Relaxed structures from a DFT study of the Σ11 (332)[1-10] symmetric tilt grain boundary in CsCl-type RuAl

They can include metastable forms and reference structures, such as a clean host or a free molecule. Learned potentials proposed many of the starting structures, and made any amorphous part.

One form of the boundary (38 Al and 38 Ru atoms), relaxed in r2SCAN:
76
Lattice="4.2186 0 0 0 9.8936 0 0 0 24.6583" pbc="T T T"
Ru 0 1.341 0.005
Al 2.109 0 0.648
Ru 2.109 4.947 0.648
Al 0 3.598 1.323
Ru 0 8.553 1.29
Ru 2.109 2.246 1.924
Al 2.109 7.188 1.897
Al 0 0.912 2.606
Ru 0 5.875 2.567
Al 2.109 4.511 3.095
Ru 2.109 9.411 3.167
Al 0 8.121 3.888
Ru 0 3.175 3.968
Al 2.109 1.688 4.341
Ru 2.109 6.705 4.475
Al 0 5.458 5.108
Ru 0 0.464 5.36
Ru 2.109 3.898 5.574
Al 2.109 8.91 5.555
Ru 2.109 1.369 6.812
Al 0 2.801 6.812
Al 2.109 6.155 6.812
Ru 0 7.702 6.812
Ru 2.109 3.898 8.05
Al 2.109 8.91 8.069
Ru 0 0.464 8.264
Al 0 5.458 8.516
Ru 2.109 6.705 9.149
Al 2.109 1.688 9.284
Ru 0 3.175 9.656
Al 0 8.121 9.736
Al 2.109 4.511 10.53
Ru 2.109 9.411 10.457
Al 0 0.912 11.018
Ru 0 5.875 11.057
Ru 2.109 2.246 11.7
Al 2.109 7.188 11.728
Al 0 3.598 12.301
Ru 0 8.553 12.335
Al 2.109 0 12.977
Ru 2.109 4.947 12.977
Ru 0 1.341 13.619
Al 0 6.296 13.652
Al 2.109 2.706 14.226
Ru 2.109 7.647 14.253
Ru 0 4.019 14.896
Al 0 8.981 14.935
Al 2.109 5.383 15.424
Ru 2.109 0.483 15.497
Al 0 1.773 16.217
Ru 0 6.719 16.298
Al 2.109 8.206 16.67
Ru 2.109 3.188 16.805
Al 0 4.436 17.437
Ru 0 9.429 17.689
Al 2.109 0.984 17.884
Ru 2.109 5.996 17.903
Ru 0 2.192 19.141
Al 2.109 3.738 19.141
Al 0 7.093 19.141
Ru 2.109 8.524 19.141
Al 2.109 0.984 20.398
Ru 2.109 5.996 20.379
Ru 0 9.429 20.594
Al 0 4.436 20.846
Ru 2.109 3.188 21.478
Al 2.109 8.206 21.613
Ru 0 6.719 21.985
Al 0 1.773 22.066
Ru 2.109 0.483 22.786
Al 2.109 5.383 22.859
Al 0 8.981 23.347
Ru 0 4.019 23.386
Ru 2.109 7.647 24.029
Al 2.109 2.706 24.057
Al 0 6.296 24.631

One form of the boundary (36 Al and 36 Ru atoms), relaxed in r2SCAN:
72
Lattice="4.2186 0 0 0 9.8936 0 0 0 23.2293" pbc="T T T"
Ru 3.164 6.981 0.042
Al 3.164 2.054 0.065
Al 1.055 5.603 0.533
Ru 1.055 0.643 0.583
Ru 3.164 4.304 1.303
Al 3.164 9.237 1.353
Al 1.055 2.892 1.821
Ru 1.055 7.859 1.844
Ru 3.164 1.581 2.593
Al 3.164 6.561 2.624
Al 1.055 0.193 3.095
Ru 1.055 5.148 3.11
Al 3.164 3.837 3.835
Ru 3.164 8.8 4.048
Al 1.055 7.384 4.237
Ru 1.055 2.422 4.378
Al 3.164 1.212 5.224
Ru 3.164 6.129 5.339
Al 1.055 4.621 5.465
Ru 1.055 9.653 5.63
Ru 3.164 3.481 6.554
Al 1.055 7.031 6.736
Al 1.055 2.084 6.765
Ru 3.164 8.428 6.947
Ru 1.055 4.706 7.871
Al 1.055 9.568 8.036
Ru 3.164 1.182 8.162
Al 3.164 6.159 8.277
Ru 1.055 7.369 9.122
Al 1.055 2.437 9.264
Ru 3.164 3.854 9.453
Al 3.164 8.784 9.666
Ru 1.055 0.201 10.391
Al 1.055 5.14 10.406
Al 3.164 1.614 10.877
Ru 3.164 6.528 10.908
Ru 1.055 2.912 11.657
Al 1.055 7.839 11.68
Al 3.164 4.29 12.148
Ru 3.164 9.251 12.198
Ru 1.055 5.59 12.917
Al 1.055 0.657 12.968
Al 3.164 7.001 13.435
Ru 3.164 2.035 13.459
Al 1.055 3.333 14.239
Ru 1.055 8.312 14.208
Ru 3.164 4.745 14.724
Al 3.164 9.7 14.709
Al 1.055 6.056 15.45
Ru 1.055 1.093 15.662
Al 3.164 2.51 15.852
Ru 3.164 7.472 15.993
Al 1.055 8.681 16.839
Ru 1.055 3.765 16.954
Al 3.164 5.273 17.079
Ru 3.164 0.241 17.244
Ru 1.055 6.413 18.169
Al 3.164 2.863 18.351
Al 3.164 7.81 18.38
Ru 1.055 1.466 18.561
Ru 3.164 5.188 19.486
Al 3.164 0.326 19.651
Ru 1.055 8.712 19.776
Al 1.055 3.735 19.891
Ru 3.164 2.525 20.737
Al 3.164 7.457 20.879
Ru 1.055 6.04 21.068
Al 1.055 1.11 21.281
Al 3.164 4.754 22.021
Ru 3.164 9.692 22.006
Ru 1.055 3.366 22.522
Al 1.055 8.28 22.491

One form of the boundary (76 Al and 76 Ru atoms), relaxed in r2SCAN:
152
Lattice="8.4373 0 0 4.2186 9.8936 0 0 0 24.6261" pbc="T T T"
Al 2.112 1.263 0.091
Al 6.322 1.258 0.134
Ru 6.33 6.197 0.111
Ru 10.533 6.211 0.099
Al 4.211 4.855 0.724
Al 8.435 4.859 0.729
Ru 4.212 9.813 0.711
Ru 8.441 9.798 0.752
Ru 2.106 3.513 1.385
Ru 6.325 3.511 1.392
Al 6.32 8.467 1.411
Al 10.548 8.482 1.447
Al 4.229 2.13 1.981
Al 8.424 2.141 1.977
Ru 4.212 7.1 1.999
Ru 8.44 7.11 2.004
Ru 2.104 0.85 2.694
Al 6.324 5.779 2.688
Al 10.543 5.757 2.666
Ru 6.338 0.831 2.853
Al 4.212 9.359 3.114
Ru 4.215 4.349 3.237
Ru 8.439 4.368 3.246
Al 8.438 9.366 3.19
Al 2.109 3.106 3.987
Al 6.341 3.135 4.018
Ru 10.564 8.024 4.109
Ru 6.25 8.104 4.125
Al 4.199 6.5 4.346
Al 8.436 6.528 4.377
Ru 4.289 1.684 4.544
Ru 8.414 1.662 4.557
Al 2.166 0.57 5.219
Ru 10.538 5.358 5.439
Ru 6.318 5.359 5.46
Al 4.201 3.914 5.628
Al 8.446 3.916 5.636
Ru 8.304 8.695 5.612
Al 4.22 8.785 5.62
Ru 6.32 0.205 5.848
Ru 4.227 6.381 6.792
Ru 8.426 6.37 6.84
Al 4.237 1.286 6.898
Al 8.424 1.342 6.923
Ru 2.121 2.777 6.915
Ru 6.326 2.869 6.931
Al 10.548 7.781 7.055
Al 6.311 7.8 7.201
Ru 4.174 9.008 8.03
Al 4.23 4.092 8.135
Ru 8.495 8.988 8.075
Al 8.449 4.052 8.154
Ru 6.35 5.484 8.378
Ru 10.544 5.487 8.356
Al 2.108 0.555 8.616
Al 6.336 0.589 8.596
Ru 4.211 1.861 9.231
Ru 8.453 1.859 9.258
Al 4.231 6.781 9.302
Al 8.443 6.763 9.332
Al 2.12 3.262 9.828
Al 6.328 3.252 9.829
Ru 6.351 8.199 9.804
Ru 10.527 8.177 9.821
Ru 4.226 4.575 10.516
Ru 8.441 4.567 10.531
Al 4.226 9.511 10.539
Al 8.438 9.543 10.594
Ru 6.336 0.997 11.143
Al 6.331 5.941 11.099
Al 10.551 5.934 11.103
Ru 2.109 1.003 11.159
Al 4.231 2.33 11.787
Al 8.436 2.339 11.795
Ru 4.225 7.28 11.775
Ru 8.432 7.28 11.79
Ru 2.123 3.683 12.412
Ru 6.326 3.697 12.424
Al 6.333 8.635 12.447
Al 10.544 8.631 12.404
Ru 8.444 0.08 13.024
Al 4.221 5.035 13.042
Al 8.445 5.038 13.037
Ru 4.215 0.095 13.065
Al 6.335 1.426 13.724
Ru 6.331 6.382 13.705
Ru 10.55 6.38 13.698
Al 2.108 1.412 13.76
Ru 4.216 2.784 14.317
Ru 8.444 2.794 14.312
Al 4.232 7.752 14.29
Al 8.427 7.764 14.294
Al 2.113 4.137 14.979
Al 6.332 4.114 15.001
Ru 10.552 9.044 15.007
Ru 6.318 9.062 15.166
Al 8.444 0.535 15.427
Al 4.218 0.528 15.503
Ru 8.441 5.545 15.55
Ru 4.217 5.526 15.559
Al 6.314 6.759 16.331
Al 10.547 6.788 16.3
Ru 6.406 1.79 16.438
Ru 2.092 1.87 16.422
Al 4.22 3.366 16.69
Al 8.456 3.393 16.659
Ru 4.242 8.232 16.87
Ru 8.367 8.209 16.857
Al 10.49 9.324 17.532
Ru 2.118 4.536 17.752
Ru 6.338 4.534 17.773
Al 8.436 1.109 17.933
Ru 4.352 1.199 17.925
Al 4.21 5.977 17.949
Al 8.455 5.979 17.941
Ru 6.336 9.689 18.161
Ru 8.429 3.512 19.105
Ru 4.23 3.524 19.153
Ru 6.33 7.024 19.244
Ru 10.535 7.117 19.228
Al 4.232 8.552 19.236
Al 8.419 8.608 19.211
Al 2.108 2.112 19.368
Al 6.345 2.094 19.514
Ru 8.482 0.885 20.343
Ru 4.16 0.906 20.388
Al 8.426 5.802 20.448
Al 4.207 5.842 20.467
Ru 2.112 4.407 20.669
Ru 6.306 4.41 20.691
Al 6.32 9.305 20.909
Al 10.548 9.339 20.929
Ru 8.445 8.033 21.544
Al 4.213 3.13 21.645
Al 8.425 3.113 21.615
Ru 4.203 8.035 21.571
Ru 2.129 1.717 22.134
Ru 6.305 1.694 22.117
Al 6.328 6.642 22.142
Al 10.536 6.632 22.141
Ru 4.215 5.326 22.844
Ru 8.429 5.319 22.829
Al 4.218 0.35 22.907
Al 8.43 0.383 22.852
Al 2.105 3.96 23.416
Al 6.325 3.953 23.412
Ru 6.32 8.897 23.456
Ru 10.546 8.89 23.472
Ru 4.223 2.614 24.103
Ru 8.431 2.614 24.088
Al 4.22 7.555 24.108
Al 8.425 7.563 24.1

One form of the boundary (38 Al and 38 Ru atoms), relaxed in r2SCAN:
76
Lattice="4.2186 0 0 0 9.8936 0 0 0 24.8154" pbc="T T T"
Ru 0 2.473 0.325
Al 0 7.42 0.325
Ru 2.109 6.101 0.945
Al 2.109 1.122 0.973
Al 0 4.745 1.471
Ru 0 9.626 1.629
Ru 2.109 3.398 2.321
Al 2.109 8.316 2.324
Al 0 1.933 2.797
Ru 0 6.927 2.907
Al 2.109 5.683 3.484
Ru 2.109 0.683 3.585
Ru 0 4.184 3.98
Al 0 9.155 4.095
Al 2.109 2.961 4.947
Ru 2.109 7.819 5.102
Al 0 6.401 5.283
Ru 0 1.56 5.353
Al 2.109 0.343 6.129
Ru 0 3.971 6.386
Ru 0 8.918 6.672
Al 2.109 5.29 6.928
Ru 0 6.507 7.705
Al 0 1.454 7.775
Ru 2.109 2.872 7.956
Al 2.109 7.908 8.111
Al 0 4.208 8.963
Ru 0 9.131 9.078
Ru 2.109 5.63 9.473
Al 2.109 0.736 9.574
Ru 0 1.98 10.151
Al 0 6.88 10.261
Al 2.109 3.369 10.734
Ru 2.109 8.345 10.737
Ru 0 4.68 11.429
Al 0 9.692 11.587
Ru 2.109 1.154 12.112
Al 2.109 6.068 12.085
Al 0 2.473 12.733
Ru 0 7.42 12.733
Ru 2.109 3.793 13.353
Al 2.109 8.772 13.381
Al 0 5.149 13.878
Ru 0 0.267 14.037
Al 2.109 1.578 14.732
Ru 2.109 6.495 14.728
Al 0 7.96 15.204
Ru 0 2.967 15.314
Al 2.109 4.21 15.892
Ru 2.109 9.211 15.992
Ru 0 5.71 16.388
Al 0 0.738 16.503
Al 2.109 6.932 17.355
Ru 2.109 2.075 17.51
Al 0 3.492 17.691
Ru 0 8.333 17.761
Al 2.109 9.55 18.537
Ru 0 5.922 18.794
Ru 0 0.976 19.079
Al 2.109 4.603 19.336
Ru 0 3.386 20.113
Al 0 8.439 20.182
Ru 2.109 7.021 20.363
Al 2.109 1.986 20.518
Al 0 5.685 21.37
Ru 0 0.763 21.485
Ru 2.109 4.264 21.881
Al 2.109 9.157 21.981
Ru 0 7.914 22.559
Al 0 3.013 22.669
Ru 2.109 1.548 23.145
Al 2.109 6.525 23.142
Ru 0 5.214 23.837
Al 0 0.202 23.995
Al 2.109 3.825 24.493
Ru 2.109 8.74 24.52

The cleaved cell (38 Al and 38 Ru atoms, net moment 4 μB), relaxed in r2SCAN:
76
Lattice="4.2186 0 0 0 9.8936 0 0 0 37.6583" pbc="T T F"
Al 2.113 8.616 6.561
Ru 0.003 0.267 7.023
Ru 2.113 1.314 7.702
Al 2.113 6.223 7.751
Ru 0.003 7.771 8.064
Al 0.003 2.757 8.185
Ru 2.113 3.938 8.817
Al 2.113 8.991 9.095
Ru 0.003 0.444 9.529
Al 0.003 5.392 9.475
Ru 2.113 6.723 10.141
Al 2.113 1.78 10.258
Ru 0.003 3.131 10.785
Al 0.003 8.07 10.797
Al 2.113 4.482 11.382
Ru 2.113 9.453 11.494
Al 0.003 0.914 12.149
Ru 0.003 5.832 12.062
Ru 2.113 2.265 12.725
Al 2.113 7.186 12.701
Al 0.003 3.588 13.352
Ru 0.003 8.536 13.366
Ru 2.113 4.948 13.942
Al 2.113 0.007 14.004
Ru 0.003 1.338 14.68
Al 0.003 6.28 14.658
Al 2.113 2.722 15.242
Ru 2.113 7.644 15.253
Ru 0.003 4.02 15.921
Al 0.003 8.97 15.961
Al 2.113 5.381 16.411
Ru 2.113 0.484 16.518
Al 0.003 1.776 17.261
Ru 0.003 6.713 17.31
Al 2.113 8.204 17.68
Ru 2.113 3.192 17.818
Al 0.003 4.435 18.46
Ru 0.003 9.429 18.703
Al 2.113 0.985 18.907
Ru 2.113 5.998 18.903
Ru 0.003 2.198 20.147
Al 0.003 7.092 20.148
Al 2.113 3.744 20.155
Ru 2.113 8.524 20.156
Al 2.113 0.99 21.422
Ru 2.113 6.003 21.382
Ru 0.003 9.435 21.599
Al 0.003 4.446 21.854
Ru 2.113 3.197 22.489
Al 2.113 8.218 22.625
Ru 0.003 6.734 22.983
Al 0.003 1.779 23.087
Ru 2.113 0.493 23.812
Al 2.113 5.401 23.863
Ru 0.003 4.026 24.392
Al 0.003 8.989 24.356
Ru 2.113 7.669 25.043
Al 2.113 2.707 25.081
Al 0.003 6.31 25.612
Ru 0.003 1.343 25.69
Ru 2.113 4.953 26.305
Al 2.113 0.006 26.371
Ru 0.003 8.558 26.94
Al 0.003 3.587 26.976
Al 2.113 7.2 27.542
Ru 2.113 2.247 27.634
Ru 0.003 5.873 28.176
Al 0.003 0.913 28.271
Al 2.113 4.562 28.717
Ru 2.113 9.383 28.927
Al 0.003 8.12 29.483
Ru 0.003 3.257 29.669
Al 2.113 1.699 30.06
Ru 2.113 6.763 30.084
Al 0.003 5.577 30.704
Ru 2.113 4.055 31.097

The cleaved cell (38 Al and 38 Ru atoms, net moment 3.4 μB), relaxed in r2SCAN:
76
Lattice="4.2186 0 0 0 9.8936 0 0 0 37.6583" pbc="T T F"
Ru 2.113 1.341 6.578
Al 0.003 2.862 6.953
Ru 2.113 4.043 7.582
Al 2.113 8.871 7.606
Ru 0.003 0.543 7.996
Al 0.003 5.408 8.176
Ru 2.113 6.671 8.754
Al 2.113 1.846 8.967
Al 0.003 8.1 9.39
Ru 0.003 3.156 9.488
Ru 2.113 9.427 10.036
Al 2.113 4.477 10.116
Al 0.003 0.874 10.691
Ru 0.003 5.852 10.715
Al 2.113 7.2 11.315
Ru 2.113 2.237 11.39
Al 0.003 3.603 12.016
Ru 0.003 8.53 11.971
Ru 2.113 4.962 12.599
Al 2.113 9.864 12.588
Ru 0.003 1.331 13.278
Al 0.003 6.287 13.3
Al 2.113 2.726 13.889
Ru 2.113 7.646 13.875
Ru 0.003 4.02 14.562
Al 0.003 8.968 14.573
Ru 2.113 0.481 15.128
Al 2.113 5.388 15.06
Al 0.003 1.771 15.872
Ru 0.003 6.716 15.94
Al 2.113 8.2 16.3
Ru 2.113 3.188 16.453
Al 0.003 4.439 17.097
Ru 0.003 9.426 17.323
Al 2.113 0.978 17.522
Ru 2.113 5.997 17.548
Ru 0.003 2.194 18.786
Al 2.113 3.741 18.788
Al 0.003 7.09 18.774
Ru 2.113 8.522 18.775
Al 2.113 0.983 20.038
Ru 2.113 5.997 20.028
Ru 0.003 9.43 20.225
Al 0.003 4.426 20.481
Ru 2.113 3.186 21.124
Al 2.113 8.21 21.245
Ru 0.003 6.712 21.609
Al 0.003 1.771 21.694
Ru 2.113 0.483 22.431
Al 2.113 5.374 22.515
Ru 0.003 4.012 23.023
Al 0.003 8.976 22.955
Al 2.113 2.709 23.713
Ru 2.113 7.647 23.666
Al 0.003 6.283 24.226
Ru 0.003 1.333 24.289
Al 2.113 0.001 24.967
Ru 2.113 4.944 24.987
Ru 0.003 8.539 25.538
Al 0.003 3.552 25.612
Al 2.113 7.224 26.182
Ru 2.113 2.241 26.252
Ru 0.003 5.832 26.795
Al 0.003 0.888 26.85
Al 2.113 4.467 27.485
Ru 2.113 9.437 27.481
Al 0.003 8.088 28.075
Ru 0.003 3.117 28.272
Ru 2.113 6.729 28.652
Al 2.113 1.756 28.768
Al 0.003 5.427 29.334
Ru 0.003 0.412 29.39
Ru 2.113 4.083 29.946
Al 2.113 8.961 29.968
Ru 0.003 7.614 30.591
Al 2.113 6.324 31.08
